Relaxed point defects in Bi2Mg4O9 (P-3c1)

Each is one defect in a periodic cell, named by the atoms that it adds and removes. Nearby atoms may have rearranged, and its site needn't be the most stable one. Unless it was free, the lattice is the bulk crystal's, which may come from another functional.

One interstitial H atom (Bi12HMg24O54, net moment 0.9 μB), relaxed in r2SCAN with the lattice free:
91
Lattice="0.01 -0.0212 -14.2463 7.959 4.5698 -14.2451 7.9393 -4.5702 14.2339" pbc="T T T"
Bi 7.967 4.539 -26.484
Bi 7.939 4.537 -23.354
O 9.004 2.967 -22.573
Mg 10.536 3.035 -21.144
O 7.14 2.875 -20.156
Mg 7.949 1.508 -18.691
Mg 13.253 1.498 -18.701
O 6.086 1.33 -17.807
O 11.389 1.341 -17.816
O 8.731 3.203 -17.789
Mg 10.596 3.032 -16.914
O 4.478 1.673 -15.449
O 9.778 1.674 -15.441
O 6.89 2.995 -15.428
Mg 2.654 1.498 -14.493
Mg 7.949 1.495 -14.483
Mg 13.252 1.502 -14.48
Mg 5.309 3.022 -13.997
Mg 10.607 3.035 -14.006
O 3.422 0.11 -13.076
O 8.729 0.105 -13.079
O 14.023 0.104 -13.062
O 6.36 1.516 -13.061
O 11.659 1.525 -13.066
O 8.782 2.863 -13.048
Bi 10.603 -0.037 -12.26
Bi 5.29 -0.036 -12.214
Mg 2.668 1.508 -11.626
Mg 7.939 1.488 -11.595
Mg 13.256 1.508 -11.584
O 1.611 -0.018 -10.653
O 6.911 -0.046 -10.712
O 12.169 -0.023 -10.688
O 4.506 1.341 -10.706
O 9.798 1.306 -10.708
O 7.18 3.208 -10.69
Mg 10.6 2.953 -9.883
Mg 5.297 3.02 -9.803
Bi 5.436 -0.026 -9.066
Bi 10.603 -0.021 -9.133
H 2.788 0.452 -9.14
O 3.208 -0.008 -8.388
O 6.47 -1.723 -8.331
O 11.644 -1.575 -8.296
O 8.727 -0.161 -8.313
O 13.993 -0.13 -8.33
O 11.406 1.715 -8.338
O 6.192 1.805 -8.318
Mg 7.952 1.523 -7.353
Mg 13.243 1.521 -7.376
Mg 7.936 -1.559 -6.888
Mg 13.266 -1.526 -6.901
O 4.453 -1.643 -6.025
O 7.159 0.129 -5.953
O 9.742 -1.697 -5.89
O 1.875 0.133 -5.894
O 12.466 0.145 -5.939
O 4.235 1.568 -5.925
O 9.523 1.555 -5.926
Bi 5.288 0.002 -5.117
Bi 10.592 0.004 -5.11
Bi 15.888 -0.004 -5.1
Mg 10.587 -3.065 -4.405
O 6.067 -1.369 -3.579
O 11.379 -1.359 -3.56
O 3.721 -0.009 -3.559
O 9.023 0.001 -3.56
O 14.316 -0.006 -3.551
O 8.723 -3.237 -3.547
Mg 7.938 -1.535 -2.676
Mg 13.242 -1.538 -2.673
Bi 5.29 -0.01 -1.996
Bi 10.592 -0.005 -1.995
Bi 15.885 -0.007 -1.991
O 7.115 -2.896 -1.195
O 4.229 -1.577 -1.203
O 9.529 -1.572 -1.204
O 1.875 -0.146 -1.19
O 7.178 -0.148 -1.208
O 12.476 -0.144 -1.196
Mg 7.932 -1.538 0.237
O 9.003 -3.04 1.178
O 6.108 -1.703 1.18
O 11.412 -1.705 1.161
O 7.176 -3.251 3.543
O 4.496 -1.384 3.534
O 9.827 -1.379 3.55
Mg 7.974 -1.563 4.43
O 8.805 -2.919 5.925
Mg 10.551 -2.968 7.007
O 6.864 -3.02 8.336

V in place of one Mg atom (Bi16Mg31O72V, charge +1, atomic moments summing to 1.8 μB), loosely relaxed in r2SCAN:
120
Lattice="10.5745 0 0 5.2872 9.1578 0 0 0 14.2295" pbc="T T T"
V 10.551 3.046 0.21
Mg 13.22 7.638 0.241
Mg 7.952 7.65 0.237
Mg 5.287 3.041 0.253
O 11.184 4.496 1.035
O 11.52 1.662 1.055
O 9.006 2.816 1.065
O 3.388 0.146 1.202
O 8.673 0.151 1.191
O 6.401 1.573 1.202
O 3.5 2.782 1.192
O 5.933 4.732 1.194
O 9.058 6.236 1.2
O 3.755 6.26 1.207
O 11.422 7.424 1.209
O 6.146 7.481 1.184
Bi 2.704 4.582 1.962
Bi 7.906 4.635 1.954
Bi 15.839 9.141 2.02
Bi 10.584 9.154 2.009
Mg 7.905 1.486 2.734
Mg 2.708 1.553 2.721
Mg 5.283 6.105 2.693
Mg 10.534 6.147 2.746
O 1.569 0.04 3.522
O 9.782 1.376 3.539
O 4.539 1.372 3.564
O 1.849 3.195 3.562
O 7.165 3.194 3.552
O 4.223 4.581 3.572
O 9.525 4.578 3.556
O 12.392 5.937 3.562
O 7.142 5.956 3.558
O 9.767 7.823 3.571
O 15.074 7.802 3.573
O 12.147 9.128 3.567
Mg 5.305 3.068 4.462
Mg 10.581 3.063 4.458
Mg 7.917 7.638 4.454
Mg 13.207 7.607 4.465
Bi 5.284 0.004 5.13
Bi 10.563 0.009 5.125
Bi 7.945 4.576 5.087
Bi 13.208 4.567 5.093
O 6.12 1.709 5.936
O 11.401 1.709 5.929
O 3.711 3.01 5.932
O 9 3.004 5.93
O 6.057 4.44 5.93
O 11.326 4.436 5.943
O 8.757 6.286 5.927
O 14.036 6.278 5.928
O 6.35 7.595 5.92
O 11.632 7.587 5.94
O 8.668 9.028 5.922
O 13.959 9.025 5.928
Mg 2.646 1.535 6.875
Mg 7.931 1.533 6.878
Mg 5.285 6.099 6.864
Mg 10.57 6.099 6.876
Mg 5.287 3.056 7.344
Mg 10.571 3.056 7.346
Mg 7.931 7.631 7.342
Mg 13.214 7.625 7.347
O 1.895 0.139 8.298
O 7.188 0.136 8.307
O 4.221 1.576 8.304
O 9.51 1.576 8.31
O 1.808 2.867 8.316
O 7.098 2.866 8.309
O 4.543 4.715 8.314
O 9.824 4.714 8.318
O 6.86 6.16 8.312
O 12.145 6.152 8.313
O 4.454 7.445 8.304
O 9.741 7.446 8.306
Bi 5.288 0 9.106
Bi 7.922 4.579 9.105
Bi 13.218 4.581 9.106
Bi 5.289 9.154 9.102
Mg 2.649 1.519 9.765
Mg 7.925 1.523 9.767
Mg 5.282 6.105 9.775
Mg 10.573 6.11 9.77
O 9.011 0.015 10.684
O 0.797 1.362 10.669
O 6.076 1.369 10.67
O 3.408 3.209 10.691
O 8.706 3.21 10.676
O 6.344 4.573 10.68
O 11.633 4.581 10.683
O 8.725 5.926 10.694
O 13.997 5.946 10.678
O 6.086 7.79 10.67
O 11.37 7.792 10.67
O 9 9.154 10.664
Mg 10.566 3.045 11.477
Mg 5.27 3.045 11.568
Mg 7.945 7.625 11.559
Mg 13.224 7.642 11.562
Bi 7.905 4.568 12.211
Bi 13.205 4.588 12.214
Bi 5.314 9.15 12.204
Bi 10.579 9.157 12.2
O 4.479 1.704 13.036
O 9.761 1.75 13.028
O 9.508 7.597 13.029
O 14.802 7.609 13.037
O 7.191 9.034 13.05
O 12.467 9.005 13.039
O 6.882 3.006 13.083
O 12.1 2.991 13.067
O 4.508 4.434 13.054
O 9.836 4.391 13.063
O 7.118 6.275 13.066
O 12.378 6.266 13.084
Mg 2.69 1.523 13.991
Mg 7.923 1.481 13.977
Mg 5.275 6.116 14.01
Mg 10.545 6.141 13.994

V in place of one Mg atom (Bi16Mg31O72V, charge -1), loosely relaxed in r2SCAN:
120
Lattice="10.5745 0 0 5.2872 9.1578 0 0 0 14.2295" pbc="T T T"
V 10.523 3.019 0.218
Mg 7.985 7.659 0.237
Mg 5.281 3.049 0.289
Mg 13.245 7.643 0.259
O 0.961 1.638 1.025
O 9.044 2.68 1.028
O 11.008 4.443 1.04
O 3.395 0.127 1.202
O 8.677 0.149 1.196
O 6.415 1.559 1.194
O 3.547 2.732 1.196
O 5.855 4.755 1.174
O 9.082 6.32 1.209
O 3.821 6.393 1.225
O 11.463 7.427 1.216
O 6.209 7.522 1.168
Bi 2.732 4.629 1.863
Bi 7.893 4.647 1.872
Bi 10.582 9.142 2.006
Bi 15.845 9.131 2.016
Mg 7.9 1.511 2.741
Mg 2.716 1.6 2.714
Mg 5.278 6.095 2.671
Mg 10.53 6.123 2.764
O 1.575 0.047 3.527
O 9.784 1.377 3.54
O 7.138 5.955 3.549
O 4.539 1.368 3.574
O 1.83 3.17 3.612
O 7.138 3.164 3.614
O 4.217 4.587 3.565
O 9.549 4.575 3.614
O 12.365 5.976 3.634
O 4.509 7.806 3.589
O 9.772 7.824 3.585
O 12.149 9.136 3.576
Mg 7.911 7.622 4.444
Mg 5.293 3.084 4.467
Mg 10.588 3.07 4.484
Mg 13.2 7.603 4.475
Bi 13.185 4.571 5.05
Bi 5.28 0.008 5.134
Bi 10.568 0.013 5.125
Bi 7.95 4.556 5.053
O 3.706 3.034 5.946
O 8.741 6.277 5.936
O 14.031 6.27 5.947
O 6.346 7.596 5.931
O 8.662 9.031 5.929
O 13.961 9.027 5.938
O 6.106 1.698 5.97
O 11.39 1.694 5.964
O 8.995 3.007 5.963
O 6.07 4.443 5.952
O 11.344 4.429 5.997
O 11.621 7.61 5.981
Mg 5.28 6.09 6.847
Mg 2.648 1.549 6.858
Mg 7.93 1.539 6.87
Mg 10.562 6.091 6.858
Mg 5.282 3.065 7.329
Mg 10.566 3.062 7.342
Mg 7.929 7.623 7.323
Mg 13.217 7.619 7.336
O 1.906 0.134 8.297
O 7.203 0.133 8.315
O 4.219 1.582 8.304
O 9.506 1.582 8.315
O 1.801 2.853 8.329
O 7.085 2.856 8.322
O 4.551 4.716 8.328
O 9.829 4.716 8.332
O 6.853 6.167 8.32
O 12.139 6.164 8.326
O 4.453 7.439 8.304
O 9.733 7.44 8.309
Bi 0.003 -0.001 9.082
Bi 5.292 0 9.083
Bi 7.918 4.578 9.089
Bi 13.21 4.578 9.087
Mg 2.653 1.518 9.76
Mg 7.931 1.52 9.767
Mg 5.278 6.105 9.773
Mg 10.569 6.109 9.77
O 9.009 9.152 10.647
O 9.021 0.006 10.666
O 0.802 1.362 10.655
O 6.079 1.368 10.661
O 3.408 3.211 10.678
O 8.695 3.214 10.665
O 6.337 4.573 10.679
O 11.629 4.578 10.679
O 8.719 5.925 10.687
O 13.989 5.943 10.67
O 6.096 7.791 10.656
O 11.377 7.792 10.661
Mg 10.555 3.042 11.474
Mg 5.266 3.045 11.574
Mg 7.952 7.625 11.553
Mg 13.233 7.638 11.561
Bi 7.894 4.571 12.216
Bi 13.197 4.582 12.215
Bi 5.332 9.149 12.199
Bi 10.587 9.156 12.196
O 4.485 1.703 13.016
O 9.745 1.737 12.969
O 4.505 4.442 13.039
O 9.83 4.37 13.047
O 9.522 7.588 13.003
O 14.808 7.609 13.009
O 7.224 9.045 13.021
O 12.478 8.994 13.024
O 6.873 2.993 13.08
O 12.102 2.984 13.067
O 7.112 6.294 13.057
O 12.372 6.258 13.099
Mg 2.714 1.532 14.023
Mg 7.925 1.459 13.972
Mg 10.53 6.144 14.031
Mg 5.265 6.138 14.051

V in place of one Mg atom (Bi16Mg31O72V, charge -3, atomic moments summing to 1.8 μB), loosely relaxed in r2SCAN:
120
Lattice="10.5745 0 0 5.2872 9.1578 0 0 0 14.2295" pbc="T T T"
V 10.559 3.106 0.229
Mg 7.95 7.636 0.213
Mg 5.282 3.015 0.256
Mg 13.222 7.655 0.267
O 11.583 1.817 1.006
O 9.015 2.75 0.983
O 11.019 4.506 1.135
O 3.364 0.104 1.205
O 8.547 0.16 1.204
O 6.369 1.561 1.221
O 3.59 2.702 1.224
O 5.847 4.709 1.168
O 9.071 6.292 1.175
O 3.817 6.399 1.214
O 6.265 7.373 1.229
O 11.434 7.423 1.212
Bi 2.764 4.607 1.852
Bi 7.877 4.645 1.891
Bi 15.835 9.116 1.922
Bi 10.558 9.141 2.012
Mg 7.915 1.489 2.735
Mg 2.684 1.581 2.725
Mg 5.284 6.123 2.667
Mg 10.543 6.1 2.734
O 1.605 0.047 3.589
O 4.521 1.357 3.594
O 9.766 1.401 3.586
O 1.834 3.172 3.621
O 7.14 3.156 3.614
O 4.234 4.589 3.569
O 9.543 4.578 3.62
O 7.132 5.949 3.579
O 12.377 5.977 3.627
O 9.768 7.801 3.584
O 15.071 7.802 3.593
O 12.136 9.127 3.588
Mg 5.293 3.076 4.465
Mg 10.581 3.059 4.487
Mg 7.899 7.634 4.457
Mg 13.221 7.604 4.472
Bi 13.193 4.575 5.044
Bi 10.573 0.022 5.076
Bi 7.945 4.559 5.067
Bi 10.571 9.154 5.137
O 3.707 3.031 5.947
O 6.059 4.44 5.944
O 8.747 6.283 5.934
O 13.972 9.023 5.944
O 6.109 1.693 5.971
O 11.385 1.694 5.984
O 8.994 3.014 5.971
O 11.348 4.432 5.993
O 14.032 6.261 5.955
O 6.338 7.613 5.951
O 11.627 7.597 5.979
O 8.679 9.024 5.955
Mg 2.641 1.544 6.859
Mg 7.937 1.535 6.871
Mg 5.29 6.1 6.851
Mg 10.562 6.085 6.863
Mg 5.297 3.068 7.333
Mg 10.564 3.063 7.346
Mg 7.921 7.611 7.331
Mg 13.227 7.624 7.328
O 1.916 0.132 8.304
O 7.206 0.131 8.307
O 4.22 1.588 8.299
O 9.51 1.571 8.3
O 1.804 2.855 8.323
O 7.098 2.866 8.309
O 4.544 4.718 8.31
O 9.828 4.718 8.312
O 6.859 6.145 8.308
O 12.145 6.172 8.317
O 4.449 7.43 8.31
O 9.745 7.45 8.285
Bi 5.294 0.001 9.076
Bi 13.213 4.584 9.082
Bi 5.292 9.152 9.075
Bi 7.931 4.575 9.157
Mg 2.655 1.522 9.761
Mg 7.938 1.535 9.761
Mg 5.297 6.089 9.771
Mg 10.558 6.11 9.756
O 0.804 1.368 10.646
O 6.071 1.359 10.642
O 8.724 3.188 10.635
O 8.739 5.952 10.641
O 6.09 7.8 10.641
O 8.998 9.142 10.637
O 9.017 0.007 10.659
O 3.423 3.218 10.661
O 6.329 4.569 10.665
O 11.641 4.583 10.659
O 13.996 5.956 10.666
O 11.375 7.791 10.651
Mg 10.551 3.05 11.484
Mg 7.94 7.591 11.547
Mg 5.291 3.049 11.574
Mg 13.229 7.648 11.568
Bi 13.206 4.588 12.208
Bi 5.335 9.156 12.2
Bi 10.567 9.156 12.189
Bi 7.882 4.569 12.34
O 4.427 1.684 12.992
O 9.759 1.724 12.987
O 4.505 4.448 13.043
O 7.018 6.421 13.019
O 9.519 7.573 12.997
O 14.793 7.637 13.027
O 12.453 8.986 13.014
O 7.214 9.087 13.039
O 6.781 2.87 13.065
O 12.172 2.984 13.051
O 10.021 4.341 13.059
O 12.388 6.272 13.09
Mg 2.706 1.546 14.04
Mg 7.907 1.459 13.978
Mg 10.548 6.133 14.018
Mg 5.279 6.153 14.054

V in place of one Mg atom (Bi16Mg31O72V, charge -2, atomic moments summing to 2.6 μB), loosely relaxed in r2SCAN:
120
Lattice="10.5745 0 0 5.2872 9.1578 0 0 0 14.2295" pbc="T T T"
V 10.603 3.091 0.231
Mg 7.942 7.639 0.236
Mg 13.19 7.67 0.238
Mg 5.281 3.044 0.255
O 11.613 1.81 0.996
O 9.1 2.737 0.992
O 11.163 4.533 1.107
O 3.375 0.145 1.201
O 8.533 0.156 1.211
O 6.36 1.585 1.226
O 3.539 2.744 1.215
O 5.786 4.728 1.199
O 9.073 6.296 1.182
O 3.724 6.361 1.221
O 6.199 7.371 1.211
O 11.433 7.439 1.208
Bi 2.76 4.597 1.93
Bi 7.85 4.636 1.864
Bi 15.819 9.128 1.924
Bi 10.57 9.144 2.011
Mg 2.684 1.546 2.729
Mg 5.294 6.119 2.685
Mg 10.51 6.101 2.722
Mg 7.907 1.494 2.76
O 1.595 0.038 3.578
O 4.52 1.358 3.589
O 9.771 1.399 3.58
O 7.138 3.144 3.637
O 1.854 3.194 3.579
O 4.235 4.59 3.599
O 9.55 4.574 3.618
O 7.136 5.945 3.565
O 12.393 5.939 3.575
O 9.769 7.806 3.579
O 15.067 7.802 3.582
O 12.133 9.124 3.59
Mg 5.308 3.062 4.482
Mg 10.578 3.064 4.476
Mg 7.899 7.622 4.455
Mg 13.221 7.603 4.458
Bi 10.571 0.02 5.081
Bi 7.949 4.555 5.053
Bi 13.206 4.568 5.085
Bi 10.567 9.146 5.14
O 3.708 3.013 5.948
O 8.742 6.28 5.932
O 14.037 6.271 5.943
O 6.337 7.609 5.944
O 8.674 9.02 5.95
O 13.969 9.02 5.938
O 6.102 1.682 5.98
O 11.399 1.702 5.96
O 9.002 3.012 5.972
O 6.064 4.436 5.951
O 11.348 4.432 5.978
O 11.634 7.575 5.951
Mg 2.641 1.532 6.869
Mg 7.938 1.535 6.872
Mg 5.299 6.097 6.854
Mg 10.556 6.087 6.863
Mg 5.301 3.063 7.345
Mg 10.563 3.056 7.346
Mg 7.923 7.61 7.333
Mg 13.224 7.626 7.33
O 1.911 0.13 8.304
O 7.202 0.13 8.308
O 4.218 1.586 8.306
O 9.513 1.565 8.303
O 1.804 2.857 8.317
O 7.103 2.864 8.314
O 4.539 4.717 8.302
O 9.829 4.718 8.31
O 6.859 6.149 8.312
O 12.147 6.165 8.308
O 4.451 7.432 8.309
O 9.748 7.454 8.283
Bi 5.294 0.004 9.085
Bi 13.213 4.582 9.085
Bi 5.293 9.147 9.088
Bi 7.932 4.576 9.151
Mg 2.652 1.524 9.763
Mg 7.939 1.535 9.764
Mg 5.295 6.086 9.77
Mg 10.56 6.113 9.753
O 0.804 1.36 10.648
O 8.728 3.194 10.646
O 8.739 5.951 10.647
O 11.371 7.795 10.649
O 8.996 9.149 10.644
O 9.015 0.007 10.667
O 6.071 1.366 10.651
O 3.421 3.222 10.661
O 6.336 4.569 10.665
O 11.638 4.585 10.656
O 13.993 5.959 10.661
O 6.087 7.791 10.653
Mg 10.562 3.045 11.488
Mg 5.29 3.057 11.573
Mg 7.942 7.597 11.555
Mg 13.222 7.651 11.559
Bi 5.279 0.004 12.191
Bi 13.202 4.599 12.2
Bi 5.328 9.146 12.199
Bi 7.901 4.574 12.322
O 4.444 1.699 13.006
O 9.78 1.722 13
O 12.169 2.98 13.019
O 4.496 4.449 13.036
O 7.033 6.396 13.038
O 9.514 7.588 13.003
O 14.787 7.629 13.04
O 12.454 9.005 13.01
O 7.205 9.069 13.044
O 6.808 2.905 13.089
O 10.002 4.343 13.078
O 12.377 6.283 13.068
Mg 2.701 1.541 13.999
Mg 7.917 1.469 13.984
Mg 5.26 6.128 14.045
Mg 10.545 6.142 14.021

V in place of one Mg atom (Bi16Mg31O72V, atomic moments summing to 0.9 μB), loosely relaxed in r2SCAN:
120
Lattice="10.5745 0 0 5.2872 9.1578 0 0 0 14.2295" pbc="T T T"
V 10.566 3.019 0.205
Mg 7.968 7.656 0.247
Mg 13.214 7.654 0.23
Mg 5.276 3.068 0.273
O 0.979 1.637 1.023
O 9.107 2.704 1.043
O 11.165 4.47 1.027
O 8.665 0.148 1.19
O 3.398 0.163 1.191
O 6.404 1.582 1.197
O 3.487 2.779 1.186
O 5.819 4.764 1.191
O 3.72 6.32 1.217
O 9.08 6.308 1.205
O 11.454 7.439 1.207
O 6.143 7.498 1.16
Bi 2.722 4.602 1.949
Bi 7.866 4.646 1.865
Bi 10.59 9.148 2.002
Bi 15.835 9.139 2.011
Mg 7.896 1.516 2.748
Mg 2.706 1.558 2.711
Mg 5.287 6.101 2.681
Mg 10.5 6.13 2.743
O 1.566 0.039 3.517
O 9.786 1.38 3.532
O 7.139 5.954 3.541
O 4.534 1.371 3.561
O 1.846 3.193 3.56
O 7.138 3.165 3.611
O 4.218 4.586 3.581
O 9.545 4.574 3.594
O 12.38 5.936 3.566
O 9.768 7.828 3.573
O 15.073 7.806 3.572
O 12.147 9.134 3.569
Mg 7.909 7.617 4.442
Mg 5.307 3.068 4.472
Mg 10.578 3.074 4.467
Mg 13.2 7.603 4.454
Bi 7.946 4.559 5.048
Bi 5.278 0.003 5.13
Bi 10.563 0.009 5.122
Bi 13.204 4.567 5.089
O 11.4 1.704 5.932
O 3.705 3.012 5.937
O 6.065 4.438 5.945
O 8.739 6.277 5.928
O 14.033 6.279 5.928
O 6.343 7.596 5.921
O 11.627 7.585 5.943
O 8.658 9.026 5.919
O 13.956 9.025 5.923
O 6.103 1.692 5.963
O 8.999 3.007 5.951
O 11.34 4.43 5.968
Mg 5.287 6.09 6.848
Mg 2.644 1.533 6.864
Mg 7.93 1.539 6.866
Mg 10.555 6.094 6.858
Mg 5.286 3.059 7.335
Mg 10.561 3.054 7.338
Mg 7.929 7.621 7.324
Mg 13.211 7.623 7.332
O 1.899 0.132 8.292
O 7.195 0.133 8.306
O 4.214 1.58 8.302
O 9.506 1.574 8.309
O 1.799 2.856 8.313
O 7.09 2.856 8.319
O 4.543 4.714 8.311
O 9.828 4.714 8.324
O 6.852 6.166 8.318
O 12.139 6.156 8.307
O 4.45 7.437 8.296
O 9.736 7.444 8.3
Bi 5.288 0.003 9.086
Bi 7.918 4.577 9.087
Bi 13.21 4.577 9.086
Bi 5.287 9.151 9.084
Mg 2.648 1.518 9.757
Mg 7.928 1.521 9.765
Mg 5.276 6.1 9.769
Mg 10.571 6.112 9.763
O 9.015 0.008 10.671
O 0.798 1.353 10.654
O 6.075 1.372 10.663
O 3.404 3.213 10.674
O 8.702 3.213 10.671
O 6.343 4.571 10.675
O 11.625 4.577 10.672
O 8.724 5.925 10.688
O 13.986 5.944 10.663
O 6.089 7.784 10.658
O 11.369 7.797 10.656
O 9.002 9.155 10.65
Mg 10.564 3.036 11.472
Mg 5.264 3.05 11.566
Mg 7.949 7.624 11.554
Mg 13.221 7.641 11.551
Bi 5.293 0.006 12.194
Bi 7.903 4.572 12.211
Bi 13.192 4.589 12.208
Bi 5.32 9.14 12.197
O 4.484 1.714 13.027
O 9.764 1.739 12.99
O 12.111 2.977 13.039
O 4.497 4.44 13.031
O 9.514 7.599 13.009
O 14.795 7.603 13.021
O 7.208 9.03 13.028
O 12.474 9.011 13.021
O 6.883 3.01 13.095
O 9.834 4.374 13.072
O 7.113 6.28 13.064
O 12.363 6.272 13.071
Mg 2.698 1.524 13.983
Mg 7.93 1.474 13.975
Mg 5.252 6.114 14.028
Mg 10.533 6.15 14.023

V in place of one Mg atom (Bi16Mg31O72V, charge +2, atomic moments summing to 0.9 μB), loosely relaxed in r2SCAN:
120
Lattice="10.5745 0 0 5.2872 9.1578 0 0 0 14.2295" pbc="T T T"
Mg 5.286 3.053 0.245
V 10.563 3.057 0.196
Mg 13.202 7.633 0.232
Mg 7.943 7.651 0.243
O 11.495 1.683 1.013
O 9.024 2.869 1.058
O 11.298 4.506 1.073
O 3.379 0.177 1.204
O 8.661 0.156 1.189
O 6.397 1.589 1.206
O 3.452 2.849 1.192
O 5.943 4.734 1.206
O 3.673 6.159 1.196
O 9.053 6.212 1.195
O 11.411 7.426 1.207
O 6.108 7.464 1.186
Bi 5.297 0.003 1.998
Bi 2.681 4.56 2.029
Bi 7.904 4.635 1.973
Bi 15.826 9.147 2.014
Mg 2.721 1.527 2.733
Mg 7.899 1.481 2.742
Mg 5.286 6.108 2.698
Mg 10.522 6.152 2.732
O 1.562 0.038 3.51
O 9.782 1.377 3.531
O 1.856 3.198 3.532
O 7.169 3.201 3.541
O 9.52 4.581 3.546
O 12.401 5.907 3.517
O 4.546 1.376 3.56
O 4.216 4.576 3.576
O 7.143 5.955 3.555
O 9.764 7.83 3.56
O 15.068 7.801 3.562
O 12.142 9.122 3.562
Mg 5.316 3.056 4.466
Mg 10.571 3.063 4.451
Mg 7.919 7.639 4.455
Mg 13.21 7.613 4.457
Bi 10.563 0.012 5.133
Bi 2.643 4.562 5.141
Bi 7.948 4.577 5.101
Bi 10.574 9.156 5.138
O 6.125 1.708 5.929
O 11.41 1.718 5.91
O 3.715 2.992 5.923
O 9.004 3.002 5.923
O 6.051 4.438 5.921
O 11.32 4.438 5.919
O 8.761 6.291 5.921
O 14.044 6.287 5.912
O 6.352 7.593 5.911
O 11.64 7.569 5.916
O 8.667 9.027 5.913
O 13.956 9.024 5.92
Mg 2.645 1.523 6.883
Mg 7.934 1.531 6.884
Mg 5.293 6.102 6.872
Mg 10.569 6.104 6.881
Mg 7.934 7.632 7.347
Mg 5.294 3.05 7.354
Mg 10.571 3.051 7.351
Mg 13.213 7.628 7.351
O 1.895 0.137 8.298
O 7.188 0.136 8.306
O 4.221 1.576 8.304
O 9.513 1.572 8.312
O 1.811 2.869 8.306
O 7.106 2.867 8.311
O 4.541 4.714 8.304
O 9.827 4.714 8.314
O 12.15 6.146 8.3
O 6.864 6.159 8.312
O 4.455 7.443 8.303
O 9.744 7.447 8.303
Bi 5.289 0.001 9.099
Bi 2.644 4.579 9.104
Bi 7.929 4.58 9.104
Bi 5.291 9.151 9.1
Mg 2.649 1.518 9.766
Mg 7.926 1.524 9.772
Mg 5.284 6.102 9.775
Mg 10.579 6.113 9.769
O 3.715 0 10.671
O 9.012 0.016 10.696
O 0.798 1.352 10.676
O 6.074 1.368 10.676
O 3.406 3.212 10.692
O 8.715 3.211 10.689
O 6.353 4.573 10.682
O 11.636 4.583 10.682
O 8.733 5.924 10.704
O 13.998 5.946 10.676
O 6.082 7.788 10.679
O 11.363 7.798 10.67
Mg 10.58 3.039 11.468
Mg 5.27 3.047 11.564
Mg 7.946 7.628 11.564
Mg 13.214 7.643 11.559
Bi 5.288 0.003 12.216
Bi 7.914 4.567 12.218
Bi 13.206 4.595 12.217
Bi 5.308 9.144 12.217
O 9.772 1.759 13.049
O 4.515 4.434 13.048
O 9.502 7.602 13.042
O 12.463 9.007 13.043
O 4.478 1.714 13.051
O 6.89 3.013 13.095
O 12.102 2.994 13.064
O 9.855 4.377 13.103
O 7.121 6.272 13.073
O 12.371 6.275 13.067
O 14.793 7.602 13.058
O 7.18 9.031 13.066
Mg 2.681 1.528 13.972
Mg 7.919 1.482 13.972
Mg 5.275 6.101 13.996
Mg 10.555 6.149 13.992

V in place of one Mg atom (Bi16Mg31O72V, charge +3), loosely relaxed in r2SCAN:
120
Lattice="10.5745 0 0 5.2872 9.1578 0 0 0 14.2295" pbc="T T T"
Mg 5.261 3.027 0.214
Mg 10.574 3.052 0.213
Mg 7.964 7.621 0.214
Mg 13.21 7.664 0.215
O 3.382 0.133 1.203
O 8.7 0.175 1.25
O 1.059 1.577 1.217
O 6.357 1.583 1.202
O 3.429 2.867 1.25
O 8.769 2.871 1.218
O 5.948 4.696 1.215
O 11.322 4.706 1.218
O 3.737 6.234 1.215
O 6.176 7.38 1.214
O 11.412 7.44 1.201
O 9.022 6.114 1.251
Bi 7.847 4.562 1.911
Bi 13.246 4.657 1.919
Bi 5.343 9.091 1.914
Bi 5.288 0 1.999
Mg 2.641 1.505 2.649
Mg 7.915 1.538 2.648
Mg 10.595 6.112 2.648
Mg 5.287 6.104 2.679
O 4.156 4.531 3.54
O 7.217 5.907 3.539
O 15.067 7.871 3.54
O 1.526 0.013 3.564
O 6.865 0.025 3.558
O 4.476 1.351 3.558
O 7.181 3.249 3.566
O 12.442 5.893 3.565
O 9.809 7.778 3.557
O 9.85 1.619 3.654
O 12.179 3.139 3.655
O 9.698 4.393 3.654
Mg 5.272 3.011 4.431
V 10.576 3.051 4.42
Mg 7.973 7.636 4.429
Mg 13.192 7.663 4.431
Bi 10.574 9.156 5.119
Bi 2.691 4.638 5.157
Bi 7.856 4.591 5.16
Bi 5.316 9.083 5.161
O 6.126 1.724 5.904
O 11.332 1.765 5.86
O 3.678 2.994 5.882
O 9.083 3.039 5.861
O 5.96 4.442 5.896
O 11.31 4.351 5.863
O 8.787 6.266 5.878
O 14.087 6.352 5.895
O 6.391 7.515 5.893
O 11.651 7.57 5.905
O 8.66 9.017 5.903
O 13.973 9.053 5.881
Mg 2.649 1.534 6.897
Mg 7.936 1.517 6.897
Mg 5.287 6.104 6.932
Mg 10.566 6.107 6.897
Mg 5.286 3.039 7.371
Mg 10.574 3.053 7.445
Mg 7.94 7.637 7.371
Mg 13.207 7.637 7.371
O 1.849 0.15 8.238
O 7.134 2.901 8.238
O 12.163 6.107 8.239
O 7.174 0.144 8.284
O 4.218 1.562 8.284
O 9.507 1.56 8.282
O 1.826 2.875 8.282
O 4.527 4.711 8.281
O 9.815 4.725 8.281
O 6.874 6.145 8.281
O 4.458 7.46 8.281
O 9.754 7.452 8.284
Bi 5.286 0 9.114
Bi 2.65 4.574 9.132
Bi 7.932 4.588 9.127
Bi 15.853 9.154 9.128
Mg 2.643 1.523 9.775
Mg 7.927 1.527 9.775
Mg 5.286 6.105 9.788
Mg 10.575 6.107 9.775
O 8.996 0.002 10.673
O 6.071 1.367 10.667
O 11.362 1.366 10.666
O 3.431 3.211 10.672
O 8.718 3.213 10.666
O 6.355 4.578 10.671
O 11.639 4.58 10.666
O 8.719 5.944 10.673
O 14.004 5.945 10.671
O 6.075 7.793 10.671
O 11.365 7.794 10.667
O 8.998 9.154 10.667
Mg 5.285 3.053 11.57
Mg 10.573 3.053 11.568
Mg 7.93 7.63 11.57
Mg 13.219 7.633 11.57
Bi 5.286 -0.001 12.226
Bi 10.573 0.007 12.222
Bi 7.937 4.575 12.224
Bi 13.211 4.574 12.218
O 4.455 1.702 13.054
O 9.747 1.706 13.059
O 6.862 3.027 13.066
O 12.152 3.009 13.059
O 4.509 4.435 13.074
O 9.822 4.441 13.059
O 7.121 6.266 13.074
O 12.408 6.278 13.066
O 9.514 7.586 13.053
O 14.803 7.612 13.074
O 7.164 9.009 13.066
O 12.464 9.026 13.054
Mg 2.639 1.513 13.964
Mg 7.922 1.536 13.964
Mg 5.287 6.105 13.959
Mg 10.588 6.108 13.964
